Relaxed structures from a DFT study of interstitial O in a stack of amorphous HfO2 between TaN(001) electrodes

They can include metastable forms and reference structures, such as a clean host or a free molecule. Learned potentials proposed many of the starting structures, and made any amorphous part.

A periodic cell (Hf57N65O115Ta65), relaxed in r2SCAN:
302
Lattice="11.2093 0 0 0 11.2093 0 0.0931 0.4669 27.5963" pbc="T T T"
Ta 7.058 1.598 0.026
Ta 8.608 4.01 -0.003
N 10.985 4.523 0.031
Ta 8.234 8.521 0.045
Ta 2.998 0.714 0.137
Ta 4.713 3.128 0.13
Ta 6.35 5.62 0.064
N 8.425 6.271 0.063
Ta 10.537 6.934 0.063
N 5.796 8.03 0.134
Ta 1.01 9.318 0.075
Ta 9.78 10.892 0.07
N 0.721 0.253 0.179
N 9.312 1.944 0.198
Ta 0.35 2.366 0.216
Ta 1.972 4.804 0.16
Ta 3.57 7.516 0.203
N 3.292 9.745 0.246
Ta 5.387 10.405 0.173
N 7.597 10.633 0.174
Ta 1.585 7.197 2.028
Ta 2.327 2.917 2.123
N 8.885 4.204 2.083
Ta 3.973 5.473 2.076
N 7.956 8.324 2.062
Ta 4.979 1.135 2.179
Ta 6.722 3.675 2.152
N 6.196 5.833 2.184
N 10.609 6.719 2.242
Ta 10.137 8.903 2.2
N 9.663 11.212 2.217
N 2.709 0.791 2.259
Ta 9.165 2.126 2.31
N 0.19 2.321 2.33
N 4.519 3.314 2.305
Ta 8.399 6.242 2.261
N 1.218 9.249 2.3
N 5.549 10.163 2.258
Ta 0.592 0.083 2.382
N 7.138 1.461 2.415
Ta 10.956 4.537 2.449
N 1.846 5.07 2.42
N 3.693 7.674 2.413
Ta 5.856 7.992 2.426
Ta 3.361 9.88 2.438
Ta 7.68 10.469 2.373
N 4.183 5.327 4.314
Ta 7.952 8.475 4.284
Ta 2.832 0.552 4.407
N 4.928 1.144 4.415
Ta 0.157 2.59 4.423
N 6.736 3.804 4.356
Ta 8.945 4.143 4.367
Ta 6.247 6.001 4.386
Ta 10.503 6.627 4.424
N 1.509 7.212 4.371
Ta 5.37 10.209 4.436
Ta 9.844 10.929 4.407
N 9.262 1.871 4.51
N 2.371 2.872 4.479
Ta 1.069 9.434 4.508
N 0.687 0.449 4.561
Ta 4.64 3.255 4.647
Ta 2.064 5.115 4.607
N 8.384 6.304 4.601
Ta 3.762 7.471 4.568
N 10.141 8.766 4.554
N 7.582 10.644 4.641
Ta 7.066 1.592 4.672
N 11.11 4.651 4.722
N 5.819 8.137 4.7
N 3.25 9.606 4.653
N 7.997 8.378 6.35
N 2.926 0.802 6.581
N 0.151 2.318 6.613
N 8.753 4.262 6.577
Ta 4.003 5.565 6.638
N 6.251 5.807 6.639
N 0.957 9.148 6.595
N 9.758 11.054 6.64
Ta 5.062 1.259 6.701
Ta 9.209 2.116 6.696
N 4.402 3.418 6.748
Ta 6.696 3.607 6.654
N 1.855 4.867 6.687
N 10.632 6.702 6.659
Ta 1.635 7.047 6.675
N 5.38 10.245 6.715
Ta 0.785 0.175 6.757
N 7.239 1.312 6.794
N 3.703 7.779 6.75
Ta 3.084 9.868 6.796
Ta 2.262 2.779 6.922
Ta 5.929 8.041 6.862
Ta 10.013 8.835 6.936
Ta 10.899 4.496 6.963
Ta 8.407 6.376 6.964
Ta 7.639 10.394 6.986
Ta 2.8 0.773 8.832
Ta 4.684 3.228 8.823
N 6.772 3.829 8.842
Ta 1.978 5.184 8.805
N 4.128 5.463 8.847
N 1.601 7.241 8.815
Ta 1.084 9.309 8.757
Ta 9.803 11.074 8.846
N 4.955 1.025 8.909
Ta 7.004 1.717 8.861
N 9.276 1.961 8.857
Ta 0.246 2.506 8.858
Ta 9.007 4.104 8.899
Ta 6.263 6.009 8.886
Ta 10.505 6.823 8.915
Ta 3.961 7.646 8.894
Ta 5.467 10.002 8.936
N 0.668 0.331 8.965
N 3.237 9.767 9.008
N 2.457 2.976 9.147
Ta 8.019 8.458 9.063
N 11.114 4.717 9.23
N 10.183 8.969 9.233
N 7.588 10.715 9.169
N 8.422 6.256 9.319
N 5.999 8.035 9.76
O 1.11 9.282 10.82
O 6.842 1.459 10.878
O 1.982 5.18 10.923
O 3.02 0.788 10.971
O 0.307 2.548 10.988
O 9.156 4.102 10.972
O 6.31 5.714 11.032
O 3.66 7.704 10.997
O 5.023 10.165 11.04
O 9.765 11.308 11.017
O 4.617 3.114 11.07
O 10.452 6.826 11.078
O 8.348 8.863 11.092
Hf 7.835 10.846 11.322
Hf 2.418 2.989 11.376
Hf 2.971 9.769 11.473
Hf 11.13 4.673 11.632
Hf 8.299 5.824 11.574
Hf 10.45 8.935 11.562
Hf 5.029 1.035 11.754
Hf 5.679 7.625 11.825
Hf 10.835 1.305 12.542
Hf 2.742 6.388 12.475
Hf 5.33 4.198 12.821
O 4.678 6.147 12.836
O 11.241 10.512 12.8
O 6.446 11.189 12.801
O 7.445 7.272 12.882
O 3.166 4.253 13.035
O 2.424 8.341 12.966
O 1.766 1.856 13.073
O 7.335 4.303 13.063
O 9.639 5.438 13.122
O 8.915 1.674 13.249
O 0.954 5.723 13.3
O 3.355 10.713 13.266
O 10.797 3.31 13.45
O 8.653 10.068 13.424
O 4.981 2.205 13.472
O 10.543 8.158 13.519
O 5.295 8.598 13.65
Hf 1.532 3.754 14.109
Hf 8.899 3.667 14.169
Hf 7.584 0.485 14.35
Hf 7.284 8.435 14.535
O 0.125 0.886 14.65
Hf 10.774 6.475 14.629
Hf 3.494 8.847 14.612
Hf 10.439 9.954 14.598
Hf 2.348 0.642 14.718
O 5.327 4.337 15.01
O 3.015 6.915 15.04
O 1.663 9.897 15.133
O 7.036 2.143 15.311
O 2.8 2.693 15.368
O 6.561 10.158 15.359
O 4.209 0.451 15.58
O 9.349 5.309 15.588
Hf 4.861 2.418 15.68
O 0.762 4.971 15.748
O 9.009 8.712 15.741
O 9.023 11.396 15.742
O 6.689 7.084 15.792
O 0.554 7.572 16.049
O 9.446 2.786 16.056
Hf 5.996 5.463 16.54
Hf 10.849 1.254 16.561
O 10.901 10.32 16.63
Hf 2.169 6.164 16.728
O 3.621 9.282 16.706
O 1.682 0.884 16.908
Hf 5.443 10.571 17.027
Hf 1.28 9.209 17.106
O 4.133 5.688 17.195
O 5.763 1.405 17.269
Hf 7.812 1.825 17.35
O 7.054 3.873 17.291
Hf 10.148 4.5 17.297
O 0.358 3.021 17.439
Hf 9.042 9.798 17.509
O 7.372 10.911 17.791
O 4.118 3.053 17.898
O 9.593 0.708 18.105
O 2.225 7.606 18.07
Hf 2.1 2.434 18.214
O 5.63 8.865 18.276
O 8.82 5.591 18.449
O 11.265 5.908 18.465
O 10.781 8.728 18.539
O 9.214 3.129 18.626
O 2.264 4.688 18.582
O 6.184 5.791 18.734
O 8.213 8.297 18.672
O 4.325 11.052 18.718
Hf 3.695 8.932 18.894
O 1.895 9.993 18.943
Hf 4.238 5.044 19.235
Hf 4.962 1.624 19.297
O 6.935 2.267 19.317
Hf 7.512 4.286 19.347
Hf 9.728 7.156 19.406
O 0.787 1.592 19.602
O 4.2 7.098 19.612
Hf 6.442 7.703 19.733
Hf 9.982 1.596 19.925
O 3.118 2.197 20.089
Hf 1.276 5.649 20.143
O 10.402 10.808 20.379
Hf 0.774 9.625 20.513
O 5.452 3.93 20.605
O 8.375 0.714 20.776
O 8.005 6.647 20.775
O 1.663 7.646 20.877
O 8.442 3.536 21.048
O 0.747 3.922 20.973
O 3.19 5.338 21.04
O 10.62 6.007 21.034
O 4.203 9.215 20.958
O 7.072 9.263 21.015
O 5.527 0.841 21.086
O 10.223 8.526 21.112
Hf 1.586 1.959 21.52
O 5.616 6.865 21.524
Hf 8.863 10.163 21.666
Hf 7.151 1.893 21.808
O 10.667 2.041 21.841
Hf 3.56 7.403 21.847
O 1.69 10.964 21.767
Hf 10.111 4.187 22.036
Hf 5.586 10.242 22.134
Hf 4.583 4.252 22.547
Hf 7.233 6.889 22.704
O 2.896 3.066 22.786
Hf 10.455 7.312 22.765
O 7.166 11.281 22.897
O 9.165 5.763 23.152
O 8.707 8.445 23.184
O 9.847 11.055 23.197
O 5.842 2.596 23.267
O 6.493 5.056 23.33
O 2.649 8.665 23.316
O 8.692 2.699 23.406
O 3.902 6.021 23.379
O 5.92 8.548 23.446
O 4.234 11.129 23.42
O 11.195 3.77 23.647
O 0.792 6.371 23.626
O 1.215 1.341 23.663
Hf 2.328 10.703 23.812
O 11.219 8.881 23.881
Hf 10.39 1.692 24.046
Hf 7.397 3.76 24.699
Hf 2.275 2.917 24.81
Hf 9.572 9.752 24.822
Hf 5.26 1.207 24.884
O 4.232 3.766 24.874
Hf 1.516 7.875 25.012
Hf 11.088 5.045 25.265
O 3.086 1.166 25.366
Hf 4.204 5.766 25.404
O 7.128 1.886 25.487
Hf 5.842 8.598 25.473
O 9.853 0.485 25.607
O 9.124 4.444 25.565
O 2.021 5.179 25.575
O 6.125 6.549 25.551
O 3.727 7.824 25.608
O 7.842 8.998 25.631
O 1.673 9.879 25.563
O 0.386 2.844 25.746
O 10.766 6.998 25.655
O 5.515 10.576 25.686
N 6.662 4.14 26.682
N 10.353 9.382 26.727
N 5.043 1.647 26.908
N 1.609 7.522 27.335
N 2.622 3.236 27.394
N 4.231 5.77 27.507

A periodic cell (Hf57N65O115Ta65), relaxed in r2SCAN:
302
Lattice="11.2093 0 0 0 11.2093 0 0.0931 0.4669 27.5963" pbc="T T T"
Ta 7.067 1.598 0.024
N 11.002 4.524 0.023
Ta 3.009 0.716 0.132
Ta 4.725 3.129 0.126
Ta 6.359 5.627 0.067
N 8.435 6.277 0.074
Ta 10.547 6.937 0.065
N 5.82 8.032 0.149
Ta 8.24 8.524 0.074
Ta 1.024 9.317 0.067
Ta 9.792 10.893 0.073
N 0.739 0.25 0.166
N 9.322 1.949 0.189
Ta 0.364 2.364 0.206
Ta 1.984 4.805 0.15
Ta 3.58 7.52 0.197
N 3.313 9.745 0.242
Ta 5.403 10.404 0.175
N 7.609 10.632 0.19
Ta 1.6 7.193 2.019
Ta 2.341 2.915 2.115
N 8.921 4.206 2.057
Ta 3.986 5.471 2.068
N 7.993 8.316 2.129
Ta 4.995 1.137 2.166
Ta 6.741 3.686 2.157
N 6.202 5.843 2.188
N 10.616 6.725 2.244
Ta 10.156 8.913 2.205
N 9.689 11.238 2.209
N 2.73 0.788 2.26
Ta 9.162 2.134 2.298
N 0.199 2.323 2.314
N 4.535 3.315 2.3
Ta 8.405 6.222 2.267
N 1.237 9.247 2.281
N 5.575 10.173 2.268
Ta 0.609 0.087 2.365
N 7.147 1.463 2.408
Ta 10.985 4.542 2.439
N 1.868 5.069 2.414
N 3.707 7.67 2.4
Ta 5.871 8.001 2.445
Ta 3.373 9.875 2.442
Ta 7.719 10.479 2.395
Ta 8.951 4.15 4.343
N 4.178 5.328 4.307
Ta 7.955 8.498 4.332
Ta 2.856 0.565 4.418
N 4.954 1.162 4.395
Ta 0.167 2.58 4.405
N 6.741 3.81 4.36
Ta 6.245 6.003 4.393
Ta 10.517 6.613 4.414
N 1.535 7.211 4.362
Ta 5.327 10.223 4.442
Ta 9.838 10.933 4.396
N 0.696 0.443 4.549
N 9.273 1.885 4.503
N 2.382 2.868 4.469
Ta 3.808 7.48 4.549
Ta 1.056 9.437 4.467
Ta 4.639 3.261 4.639
Ta 2.062 5.113 4.608
N 8.39 6.318 4.605
N 10.152 8.759 4.564
N 3.224 9.592 4.649
Ta 7.086 1.605 4.672
N 11.114 4.635 4.719
N 5.855 8.157 4.719
N 7.569 10.65 4.654
N 8.04 8.36 6.516
N 2.943 0.822 6.566
N 0.152 2.333 6.602
N 8.773 4.235 6.551
Ta 4.013 5.563 6.632
N 10.668 6.713 6.633
N 1.047 9.163 6.572
N 9.781 11.088 6.617
Ta 5.056 1.273 6.686
Ta 9.202 2.107 6.692
N 4.404 3.425 6.748
Ta 6.699 3.604 6.651
N 1.868 4.858 6.683
N 6.276 5.811 6.651
Ta 1.653 7.031 6.662
N 3.695 7.789 6.733
N 5.383 10.255 6.713
Ta 0.808 0.208 6.765
N 7.219 1.333 6.803
Ta 3.101 9.897 6.784
Ta 2.264 2.783 6.934
Ta 8.473 6.332 6.94
Ta 5.906 8.037 6.871
Ta 10.125 8.886 6.889
Ta 7.654 10.437 6.941
Ta 10.921 4.501 6.962
Ta 2.781 0.76 8.814
Ta 4.682 3.222 8.826
N 6.772 3.835 8.837
Ta 1.972 5.178 8.802
N 4.118 5.462 8.85
N 1.587 7.24 8.796
Ta 0.993 9.316 8.75
Ta 9.754 11.048 8.83
N 4.94 1.027 8.886
Ta 6.995 1.72 8.87
N 9.26 1.954 8.851
Ta 0.226 2.499 8.86
Ta 8.993 4.116 8.884
Ta 6.225 6.016 8.885
Ta 10.513 6.815 8.89
Ta 3.926 7.651 8.887
Ta 5.442 10.006 8.915
N 0.62 0.331 8.964
Ta 7.941 8.446 8.95
N 3.199 9.761 8.986
N 2.449 2.969 9.146
N 7.545 10.693 9.137
N 11.108 4.722 9.233
N 10.092 8.931 9.204
N 8.399 6.272 9.256
N 5.947 8.037 9.74
O 1.06 9.257 10.819
O 6.816 1.421 10.871
O 1.971 5.183 10.919
O 3.001 0.776 10.957
O 0.28 2.541 10.984
O 9.128 4.132 10.958
O 6.336 5.742 11.008
O 3.645 7.708 10.99
O 8.24 8.786 11.037
O 5.011 10.166 11.022
O 9.708 11.221 11.009
O 4.61 3.102 11.075
O 10.392 6.829 11.06
Hf 7.761 10.775 11.299
Hf 2.405 2.987 11.364
Hf 2.94 9.76 11.448
Hf 8.331 5.891 11.534
Hf 11.117 4.67 11.623
Hf 10.39 8.96 11.551
Hf 4.996 1.022 11.764
Hf 5.687 7.622 11.81
Hf 10.813 1.3 12.534
Hf 2.737 6.387 12.47
Hf 5.324 4.184 12.834
O 4.677 6.135 12.804
O 11.226 10.517 12.789
O 6.42 11.174 12.805
O 7.434 7.241 12.908
O 3.151 4.251 13.031
O 2.413 8.344 12.957
O 1.754 1.855 13.059
O 7.314 4.282 13.076
O 9.629 5.441 13.109
O 8.907 1.674 13.244
O 3.35 10.714 13.241
O 0.942 5.721 13.288
O 10.787 3.308 13.435
O 8.64 10.035 13.38
O 4.958 2.193 13.479
O 10.536 8.155 13.492
O 5.288 8.588 13.641
Hf 1.52 3.75 14.1
Hf 8.889 3.675 14.153
Hf 7.583 0.473 14.331
Hf 7.272 8.416 14.538
O 0.121 0.889 14.637
Hf 10.764 6.477 14.616
Hf 3.489 8.849 14.595
Hf 10.437 9.944 14.588
Hf 2.339 0.641 14.702
O 5.308 4.324 15.013
O 3.013 6.91 15.019
O 1.655 9.899 15.117
O 7.01 2.102 15.318
O 2.784 2.684 15.363
O 6.558 10.147 15.353
O 4.195 0.436 15.574
O 9.343 5.306 15.577
Hf 4.847 2.403 15.683
O 0.755 4.973 15.739
O 9.011 8.692 15.724
O 9.032 11.364 15.705
O 6.673 7.08 15.809
O 9.424 2.776 16.046
O 0.553 7.577 16.029
Hf 10.838 1.249 16.547
Hf 5.982 5.453 16.54
O 10.898 10.313 16.62
Hf 2.165 6.165 16.71
O 3.607 9.272 16.697
O 1.669 0.878 16.901
Hf 5.436 10.562 17.019
Hf 1.281 9.21 17.095
O 4.12 5.684 17.192
O 5.744 1.393 17.277
Hf 7.795 1.818 17.35
O 7.041 3.863 17.286
Hf 10.134 4.494 17.288
O 0.345 3.015 17.426
Hf 9.038 9.785 17.494
O 7.368 10.904 17.772
O 4.107 3.048 17.893
O 9.581 0.701 18.089
O 2.213 7.599 18.062
Hf 2.086 2.43 18.204
O 5.62 8.857 18.269
O 8.807 5.584 18.441
O 11.249 5.902 18.459
O 10.768 8.722 18.529
O 9.202 3.121 18.62
O 2.251 4.682 18.576
O 6.171 5.782 18.732
O 8.202 8.291 18.66
O 4.315 11.039 18.715
Hf 3.685 8.924 18.889
O 1.887 9.987 18.938
Hf 4.225 5.034 19.232
Hf 4.947 1.612 19.295
O 6.922 2.261 19.316
Hf 7.502 4.28 19.343
Hf 9.718 7.151 19.399
O 0.779 1.589 19.594
O 4.19 7.09 19.608
Hf 6.434 7.697 19.729
Hf 9.976 1.588 19.916
O 3.107 2.193 20.082
Hf 1.265 5.646 20.134
O 10.396 10.804 20.373
Hf 0.769 9.621 20.51
O 5.443 3.926 20.605
O 8.369 0.709 20.77
O 7.996 6.643 20.767
O 1.655 7.643 20.87
O 8.432 3.533 21.043
O 0.739 3.919 20.967
O 3.179 5.333 21.035
O 10.612 6.004 21.029
O 4.201 9.208 20.952
O 7.071 9.257 21.011
O 5.52 0.831 21.082
O 10.216 8.523 21.108
Hf 1.578 1.959 21.516
O 5.61 6.867 21.523
Hf 8.86 10.161 21.666
Hf 7.143 1.889 21.799
O 10.661 2.035 21.833
Hf 3.553 7.395 21.839
O 1.686 10.961 21.761
Hf 10.102 4.183 22.032
Hf 5.584 10.232 22.131
Hf 4.58 4.248 22.547
Hf 7.231 6.888 22.701
O 2.894 3.061 22.78
Hf 10.451 7.311 22.762
O 7.162 11.278 22.892
O 9.156 5.763 23.143
O 8.707 8.444 23.187
O 9.844 11.051 23.197
O 5.842 2.592 23.262
O 6.488 5.056 23.329
O 2.649 8.66 23.308
O 8.693 2.699 23.4
O 3.898 6.02 23.373
O 4.238 11.118 23.42
O 5.933 8.548 23.451
O 11.188 3.768 23.64
O 0.788 6.367 23.621
O 1.215 1.337 23.66
Hf 2.329 10.699 23.806
O 11.221 8.877 23.88
Hf 10.389 1.69 24.043
Hf 7.402 3.761 24.695
Hf 2.284 2.912 24.808
Hf 9.579 9.747 24.828
Hf 5.271 1.2 24.881
O 4.237 3.769 24.862
Hf 1.523 7.869 25.007
Hf 11.097 5.046 25.26
O 3.097 1.163 25.358
Hf 4.218 5.77 25.398
O 7.137 1.887 25.483
Hf 5.86 8.598 25.477
O 9.86 0.482 25.608
O 9.129 4.449 25.558
O 2.03 5.189 25.567
O 6.14 6.551 25.55
O 3.743 7.828 25.602
O 1.68 9.876 25.556
O 0.395 2.847 25.737
O 10.77 6.999 25.655
O 7.859 8.995 25.653
O 5.537 10.576 25.687
N 6.67 4.143 26.679
N 10.359 9.383 26.735
N 5.054 1.644 26.905
N 1.621 7.524 27.325
N 2.635 3.237 27.378
N 4.242 5.772 27.499
Ta 8.709 4.482 27.584

A periodic cell (Hf57N65O115Ta65), relaxed in r2SCAN:
302
Lattice="11.2093 0 0 0 11.2093 0 0.0931 0.4669 27.5963" pbc="T T T"
Ta 7.053 1.593 0.028
N 10.989 4.517 0.016
Ta 2.997 0.71 0.137
Ta 4.713 3.124 0.132
Ta 1.972 4.799 0.147
Ta 6.347 5.622 0.067
N 8.421 6.275 0.066
Ta 10.53 6.931 0.06
N 5.803 8.031 0.145
Ta 8.227 8.522 0.067
Ta 1.013 9.31 0.064
Ta 9.782 10.889 0.075
N 0.725 0.244 0.175
N 9.306 1.941 0.19
Ta 0.347 2.363 0.206
Ta 3.566 7.519 0.197
N 3.298 9.741 0.243
Ta 5.391 10.399 0.174
N 7.595 10.629 0.191
Ta 1.577 7.196 2.013
Ta 2.321 2.917 2.122
N 8.915 4.203 2.051
Ta 3.97 5.473 2.065
N 7.973 8.311 2.116
Ta 4.981 1.131 2.172
Ta 6.729 3.684 2.169
N 6.186 5.843 2.185
N 10.598 6.718 2.241
Ta 10.133 8.904 2.204
N 9.675 11.225 2.219
N 2.711 0.791 2.263
Ta 9.14 2.129 2.295
N 0.178 2.316 2.308
N 4.519 3.314 2.303
Ta 8.387 6.217 2.257
N 1.214 9.247 2.283
N 5.557 10.173 2.269
Ta 0.595 0.084 2.372
N 7.13 1.456 2.412
Ta 10.973 4.537 2.439
N 1.853 5.078 2.411
N 3.689 7.67 2.401
Ta 5.857 8.003 2.447
Ta 3.351 9.873 2.44
Ta 7.702 10.474 2.396
Ta 8.935 4.155 4.335
N 4.169 5.33 4.301
Ta 7.934 8.496 4.326
Ta 2.838 0.568 4.422
N 4.929 1.17 4.4
Ta 0.157 2.577 4.4
N 6.73 3.816 4.375
Ta 6.233 6.016 4.383
Ta 10.506 6.612 4.416
N 1.506 7.208 4.364
Ta 9.824 10.941 4.41
N 9.256 1.891 4.501
N 2.368 2.872 4.466
Ta 1.03 9.434 4.469
Ta 5.3 10.227 4.452
N 0.683 0.442 4.553
Ta 4.628 3.268 4.629
Ta 2.047 5.104 4.605
N 8.379 6.319 4.59
Ta 3.773 7.475 4.552
N 10.14 8.756 4.569
N 3.187 9.591 4.641
N 7.548 10.651 4.644
Ta 7.065 1.606 4.673
N 11.094 4.631 4.716
N 5.831 8.159 4.732
N 7.966 8.332 6.498
N 2.929 0.865 6.567
N 0.13 2.331 6.583
N 8.759 4.223 6.555
Ta 3.991 5.562 6.612
N 6.247 5.81 6.628
N 10.646 6.694 6.639
N 1.043 9.202 6.624
N 9.757 11.09 6.63
Ta 5.055 1.273 6.692
Ta 9.186 2.106 6.698
N 4.38 3.422 6.736
Ta 6.684 3.603 6.664
N 1.842 4.88 6.684
Ta 1.63 7.057 6.678
N 3.671 7.806 6.693
N 5.375 10.242 6.669
Ta 0.798 0.225 6.775
N 7.214 1.324 6.801
Ta 10.054 8.861 6.803
Ta 3.118 9.935 6.769
Ta 2.23 2.807 6.942
Ta 8.459 6.321 6.926
Ta 5.839 8.012 6.926
Ta 7.646 10.415 6.938
Ta 10.91 4.478 6.958
Ta 2.755 0.703 8.807
N 9.254 1.946 8.844
Ta 4.667 3.211 8.822
Ta 1.946 5.152 8.809
N 4.089 5.442 8.84
N 1.528 7.225 8.816
Ta 3.814 7.642 8.828
Ta 0.846 9.291 8.791
Ta 9.754 10.979 8.843
N 4.933 1.038 8.89
Ta 7.024 1.722 8.869
Ta 0.188 2.505 8.854
N 6.764 3.823 8.872
Ta 8.996 4.139 8.885
Ta 6.196 5.936 8.856
Ta 10.478 6.915 8.906
Ta 7.978 8.484 8.936
Ta 5.386 10.087 8.853
N 0.6 0.312 8.971
N 3.14 9.737 8.977
N 2.441 2.93 9.142
N 7.534 10.703 9.126
N 11.088 4.76 9.219
N 8.38 6.297 9.225
N 5.889 8.027 9.29
N 9.981 8.958 9.614
O 3.038 0.736 10.95
O 6.809 1.401 10.866
O 1.994 5.182 10.914
O 6.363 5.857 10.942
O 1.156 9.237 10.852
O 0.278 2.555 10.983
O 9.137 4.151 10.961
O 3.739 7.71 10.957
O 5.089 10.106 10.995
O 4.618 3.109 11.087
O 10.373 6.818 11.092
O 7.688 8.701 11.053
O 9.677 11.196 11.059
Hf 7.72 10.737 11.295
Hf 2.415 3 11.354
Hf 3.031 9.762 11.445
Hf 8.356 5.915 11.547
Hf 11.131 4.688 11.622
Hf 10.569 8.991 11.624
Hf 5.798 7.751 11.687
Hf 5.002 1.049 11.795
Hf 10.813 1.323 12.538
Hf 2.824 6.394 12.454
O 4.764 6.176 12.77
O 0.069 10.558 12.829
O 6.423 11.2 12.816
Hf 5.342 4.216 12.871
O 2.493 8.351 12.947
O 1.787 1.869 13.044
O 3.182 4.286 13.032
O 7.455 7.162 12.968
O 7.337 4.28 13.052
O 9.659 5.437 13.124
O 3.418 10.736 13.233
O 8.923 1.692 13.27
O 0.987 5.743 13.277
O 10.813 3.318 13.439
O 8.644 10.008 13.374
O 4.964 2.21 13.493
O 10.57 8.165 13.567
O 5.343 8.603 13.555
Hf 1.548 3.763 14.092
Hf 8.91 3.686 14.153
Hf 7.598 0.466 14.338
Hf 7.297 8.401 14.531
O 0.156 0.927 14.649
Hf 10.809 6.464 14.624
Hf 3.564 8.866 14.584
Hf 10.44 9.962 14.616
Hf 2.365 0.655 14.694
O 5.341 4.334 15.024
O 3.074 6.936 15.026
O 1.711 9.907 15.111
O 7.017 2.086 15.332
O 6.549 10.14 15.34
O 2.808 2.696 15.353
O 4.213 0.449 15.585
O 9.37 5.312 15.59
Hf 4.862 2.409 15.706
O 0.8 4.973 15.735
O 9.069 11.36 15.689
O 6.659 7.117 15.839
O 9.019 8.708 15.751
O 0.598 7.57 16.041
O 9.434 2.781 16.056
Hf 10.865 1.262 16.553
Hf 6.011 5.467 16.554
O 10.935 10.317 16.632
Hf 2.205 6.175 16.699
O 3.648 9.277 16.696
O 1.696 0.899 16.904
Hf 5.461 10.562 17.025
Hf 1.329 9.21 17.078
O 4.149 5.677 17.198
O 5.761 1.392 17.296
O 7.058 3.864 17.295
Hf 10.142 4.497 17.304
Hf 7.81 1.824 17.359
O 0.357 3.027 17.44
Hf 9.07 9.784 17.513
O 7.396 10.902 17.758
O 4.118 3.042 17.891
O 9.596 0.707 18.084
O 2.251 7.603 18.058
Hf 2.1 2.44 18.215
O 5.645 8.863 18.286
O 8.815 5.587 18.455
O 11.259 5.901 18.47
O 10.799 8.717 18.546
O 9.215 3.124 18.637
O 2.271 4.688 18.58
O 6.19 5.785 18.742
O 8.226 8.298 18.68
O 4.337 11.038 18.725
Hf 3.71 8.93 18.898
O 1.909 9.989 18.928
Hf 4.241 5.043 19.239
Hf 4.958 1.612 19.304
O 6.936 2.261 19.326
Hf 7.512 4.278 19.358
Hf 9.736 7.15 19.412
O 0.789 1.58 19.597
O 4.211 7.092 19.616
Hf 6.452 7.698 19.74
Hf 9.989 1.581 19.918
O 3.117 2.194 20.088
Hf 1.278 5.642 20.138
O 10.396 10.795 20.361
Hf 0.774 9.612 20.487
O 5.451 3.927 20.607
O 8.379 0.709 20.776
O 8.011 6.646 20.784
O 1.669 7.642 20.865
O 0.749 3.914 20.965
O 3.191 5.334 21.041
O 10.627 6.002 21.04
O 4.208 9.209 20.962
O 7.076 9.262 21.018
O 5.53 0.834 21.091
O 8.432 3.542 21.062
O 10.228 8.52 21.116
Hf 1.584 1.949 21.517
O 5.621 6.865 21.531
Hf 8.867 10.157 21.666
Hf 7.155 1.885 21.812
O 10.665 2.034 21.834
Hf 3.562 7.396 21.844
O 1.684 10.953 21.755
Hf 10.114 4.181 22.033
Hf 5.591 10.235 22.14
Hf 4.583 4.245 22.547
Hf 7.236 6.883 22.713
O 2.896 3.059 22.782
Hf 10.457 7.308 22.77
O 7.172 11.274 22.899
O 9.17 5.756 23.155
O 8.709 8.441 23.191
O 9.851 11.046 23.197
O 5.843 2.588 23.267
O 6.492 5.05 23.334
O 2.651 8.657 23.312
O 8.693 2.686 23.41
O 3.903 6.014 23.377
O 4.232 11.122 23.42
O 5.93 8.547 23.453
O 11.199 3.763 23.643
O 0.797 6.368 23.625
O 1.216 1.332 23.656
Hf 2.324 10.692 23.801
O 11.221 8.877 23.886
Hf 10.391 1.684 24.047
Hf 7.396 3.749 24.699
Hf 2.273 2.914 24.804
Hf 9.572 9.745 24.826
Hf 5.252 1.205 24.885
O 4.234 3.758 24.87
Hf 1.519 7.869 25.01
Hf 11.086 5.043 25.26
O 3.086 1.166 25.365
Hf 4.215 5.761 25.401
O 7.122 1.879 25.49
Hf 5.847 8.597 25.479
O 9.85 0.478 25.61
O 9.122 4.439 25.56
O 2.021 5.162 25.566
O 6.132 6.55 25.55
O 10.758 6.994 25.649
O 3.734 7.82 25.604
O 7.846 8.997 25.649
O 1.676 9.876 25.559
O 0.383 2.831 25.739
O 5.52 10.575 25.687
N 6.657 4.138 26.68
N 10.348 9.378 26.734
N 5.042 1.64 26.914
N 1.609 7.512 27.316
N 2.622 3.229 27.394
N 4.228 5.767 27.5
Ta 8.695 4.478 27.584
